Relaxed structures: Fm-3m CaO(100) on P2/c MgWO4(11-1)

4 cells of CaO(100) on 1 of MgWO4(11-1), with [01-1] along [101]; the film is strained by +0.1% and −3.4% in the plane and +1.1% along its normal. The learned potential PET-MAD placed the film on the substrate, for up to three pairs of terminations. DFT then relaxed up to 6 Å on each side of the interface, with the rest of the substrate held and the rest of the film rigid, and the same atoms of each slab alone.

The interface (32 Ca, 14 Mg, 88 O and 14 W atoms), relaxed in r2SCAN+rVV10:
148
Lattice="6.7404 0 0 3.193 6.5907 0 0 0 51.84" pbc="T T F"
O 6.048 5.071 6.609
O 3.494 5.182 6.627
O 5.245 0.615 6.856
Mg 3.321 0.493 7.389
O 1.34 1.026 7.415
O 3.658 2.734 7.384
W 5.015 4.012 7.614
W 9.805 6.537 7.709
Mg 1.688 3.04 7.966
O 6.362 3.006 8.295
O 8.542 4.996 8.581
O 4.561 5.107 8.952
O 3.582 0.327 9.422
O 6.269 0.431 9.566
O 1.852 2.356 9.875
Mg 6.566 2.302 10.307
W 8.191 5.566 10.353
O 4.555 2.744 10.494
O 6.829 4.425 10.63
W 3.21 1.598 10.777
Mg 4.818 4.832 10.901
O 2.783 4.796 11.262
O 1.838 0.156 11.537
O 4.546 0.265 11.693
O 6.806 2.059 12.359
O 2.771 2.172 12.547
O 5.022 4.12 12.807
W 1.418 0.711 13.296
Mg 3.015 4.068 13.259
O 7.748 4.491 13.425
O 3.249 6.165 13.557
W 6.385 3.355 13.687
Mg 7.982 6.589 13.724
O 5.974 6.536 14.175
O 5.033 1.894 14.436
O 0.997 2.007 14.624
O 3.259 3.804 15.267
O 5.963 3.917 15.455
O 8.215 5.866 15.715
W 4.611 2.456 16.204
Mg 6.208 5.813 16.167
O 4.2 6.236 16.333
O 3.249 1.32 16.465
Mg 1.241 1.743 16.632
W 2.838 5.1 16.595
O 5.974 1.691 17.083
O 8.226 3.639 17.344
O 4.19 3.752 17.532
O 6.452 5.55 18.174
O 9.156 5.663 18.363
O 1.475 1.02 18.623
Mg 6.208 0.968 19.075
W 7.804 4.202 19.111
O 4.2 1.391 19.241
O 6.442 3.065 19.373
W 2.838 0.254 19.503
Mg 4.434 3.488 19.54
O 2.427 3.436 19.991
O 4.678 5.384 20.252
O 7.383 5.497 20.44
O 6.461 0.706 21.077
O 2.417 0.816 21.266
O 4.674 2.788 21.533
W 4.239 5.941 21.998
Mg 2.671 2.709 22.055
O 7.394 3.159 22.174
O 2.879 4.829 22.325
W 6.031 2.015 22.407
Mg 7.614 5.23 22.466
O 5.592 5.189 22.924
O 4.642 0.541 23.115
O 0.656 0.66 23.309
O 2.965 2.54 24.064
O 5.644 2.541 24.158
Mg 5.712 4.441 24.837
O 7.824 4.481 24.773
W 4.22 1.051 24.906
Mg 0.816 0.348 25.24
O 6.065 6.489 25.31
O 3.848 4.862 25.533
W 2.373 3.548 25.635
O 5.602 0.324 25.722
O 1.252 2.123 26.047
O 3.972 2.329 26.23
O 2.295 3.975 27.55
Ca 4.101 5.513 28.201
Ca 7.379 5.612 28.171
Ca 7.494 2.173 28.267
Ca 4.274 2.139 28.396
O 5.813 3.903 28.411
O 5.92 0.529 28.527
O 2.507 0.564 28.477
Ca 2.517 0.545 30.744
Ca 5.821 3.874 30.727
O 4.053 5.463 30.735
O 7.48 5.482 30.743
Ca 5.916 0.544 30.77
O 4.136 2.24 30.763
O 7.565 2.238 30.753
Ca 2.428 3.862 30.867
O 2.528 0.56 33.175
O 5.898 0.56 33.175
Ca 4.168 2.208 33.175
Ca 7.539 2.208 33.175
O 2.439 3.855 33.175
O 5.809 3.855 33.175
Ca 4.08 5.503 33.175
Ca 7.45 5.503 33.175
Ca 2.528 0.56 35.597
Ca 5.898 0.56 35.597
O 4.168 2.208 35.597
O 7.539 2.208 35.597
Ca 2.439 3.855 35.597
Ca 5.809 3.855 35.597
O 4.08 5.503 35.597
O 7.45 5.503 35.597
O 2.528 0.56 38.02
O 5.898 0.56 38.02
Ca 4.168 2.208 38.02
Ca 7.539 2.208 38.02
O 2.439 3.855 38.02
O 5.809 3.855 38.02
Ca 4.08 5.503 38.02
Ca 7.45 5.503 38.02
Ca 2.528 0.56 40.442
Ca 5.898 0.56 40.442
O 4.168 2.208 40.442
O 7.539 2.208 40.442
Ca 2.439 3.855 40.442
Ca 5.809 3.855 40.442
O 4.08 5.503 40.442
O 7.45 5.503 40.442
O 2.527 0.561 42.842
O 5.897 0.561 42.842
O 2.438 3.856 42.842
O 5.809 3.856 42.842
Ca 4.171 2.208 42.853
Ca 7.541 2.208 42.853
Ca 4.083 5.503 42.853
Ca 7.453 5.503 42.853
Ca 2.529 0.558 45.249
Ca 5.899 0.558 45.249
O 4.169 2.205 45.211
O 7.539 2.205 45.211
Ca 2.44 3.853 45.249
Ca 5.81 3.853 45.249
O 4.08 5.5 45.211
O 7.45 5.5 45.211

The strained slab of Fm-3m CaO(100) alone (32 Ca and 32 O atoms), relaxed in r2SCAN+rVV10:
64
Lattice="6.7404 0 0 3.193 6.5907 0 0 0 30.24" pbc="T T F"
O 2.524 0.556 6.717
O 5.894 0.556 6.717
Ca 4.165 2.203 6.693
Ca 7.536 2.203 6.693
O 2.436 3.851 6.717
O 5.806 3.851 6.717
Ca 4.077 5.499 6.693
Ca 7.447 5.499 6.693
Ca 2.525 0.556 9.077
Ca 5.895 0.556 9.077
O 4.165 2.204 9.067
O 7.535 2.204 9.067
Ca 2.436 3.851 9.077
Ca 5.806 3.851 9.077
O 4.077 5.499 9.067
O 7.447 5.499 9.067
O 2.524 0.557 11.484
O 5.895 0.557 11.484
Ca 4.165 2.204 11.484
Ca 7.535 2.204 11.484
O 2.436 3.852 11.484
O 5.806 3.852 11.484
Ca 4.077 5.5 11.484
Ca 7.447 5.5 11.484
Ca 2.524 0.557 13.906
Ca 5.895 0.557 13.906
O 4.165 2.204 13.906
O 7.535 2.204 13.906
Ca 2.436 3.852 13.906
Ca 5.806 3.852 13.906
O 4.077 5.5 13.906
O 7.447 5.5 13.906
O 2.524 0.557 16.328
O 5.895 0.557 16.328
Ca 4.165 2.204 16.328
Ca 7.535 2.204 16.328
O 2.436 3.852 16.328
O 5.806 3.852 16.328
Ca 4.077 5.5 16.328
Ca 7.447 5.5 16.328
Ca 2.524 0.557 18.751
Ca 5.895 0.557 18.751
O 4.165 2.204 18.751
O 7.535 2.204 18.751
Ca 2.436 3.852 18.751
Ca 5.806 3.852 18.751
O 4.077 5.5 18.751
O 7.447 5.5 18.751
O 2.524 0.558 21.151
O 5.894 0.558 21.151
Ca 4.168 2.205 21.162
Ca 7.538 2.205 21.162
O 2.435 3.853 21.151
O 5.805 3.853 21.151
Ca 4.08 5.5 21.162
Ca 7.45 5.5 21.162
O 4.165 2.202 23.52
O 7.536 2.202 23.52
O 4.077 5.497 23.52
O 7.447 5.497 23.52
Ca 2.525 0.555 23.558
Ca 5.896 0.555 23.558
Ca 2.437 3.85 23.558
Ca 5.807 3.85 23.558
